Tetragonal BaRhAl4Si2 from first principles

BaRhAl4Si2 was modelled from SrRhAl4Si2 (P4/mmm; itself a constructed crystal) by replacing Sr by Ba.

Method
The geometry is from r2SCAN (our DFT code, 500 eV cutoff) under symmetry constraints. Values from the hybrid HSE06 (our DFT code) and PBEsol (our DFT code) follow a separate relaxation.

Computing times, on virtual CPUs of a shared AMD EPYC server
Method | k-points | One run
r2SCAN (our DFT code) | 9×9×4 | 39 s on 1 CPU
PBEsol (our DFT code) | 9×9×4 | 21 s on 1 CPU
MS2 (VASP) | 9×9×4 | not given
HSE12s (our DFT code) | 7×7×3 | 38 s on 2 CPUs
HSE06 (our DFT code) | 7×7×3 | 38 s on 2 CPUs
One run is the wall time to compute the 8-atom cell from scratch, at fixed geometry with those k-points, plus any analysis of its bands, orbitals and charges, which differs between methods.

The resistivity is only the part that phonons cause in a perfect, ordered crystal, by the Boltzmann equation with harmonic phonons and no thermal expansion. In tests, half of 74 compounds measured 1.1 to 2 times r2SCAN's value, or 1.2 to 2.1 times PBEsol's, in part from their defects. A quarter measured more, carbides often several times as much, and a few about a third less than was computed. The mean over directions is the inverse of the mean conductivity, and is near a polycrystal's value. HSE06 tends to make a metal's bands too wide and its moments too large, so a GGA is often nearer to measurement.

Properties
Method | Formation energy (eV/atom) | Volume per atom (Å³) | Resistivity from phonons at 300 K (mean over directions), in μΩ cm | Bulk modulus (GPa)
r2SCAN | −0.567 | 19.06 | 29.8 | n/a
HSE06 | −0.611 | 18.87 | n/a | n/a
PBEsol | −0.556 | 18.68 | 25.4 | 93

It has no band gap in r2SCAN. It has none in HSE12s or HSE06 either.

Stability
At 0 K, r2SCAN finds no imaginary vibration in a supercell of 144 atoms.

Structure
The crystal is tetragonal (P4/mmm). Its primitive cell in JSON:
{"lattice_angstrom": [[4.2879, 0.0, 0.0], [0.0, 4.2879, 0.0], [0.0, 0.0, 8.2917]], "species": ["Al", "Al", "Al", "Al", "Si", "Si", "Ba", "Rh"], "fractional": [[0.0, 0.5, 0.3363], [0.0, 0.5, 0.6637], [0.5, 0.0, 0.3363], [0.5, 0.0, 0.6637], [0.5, 0.5, 0.1485], [0.5, 0.5, 0.8515], [0.0, 0.0, 0.0], [0.0, 0.0, 0.5]]}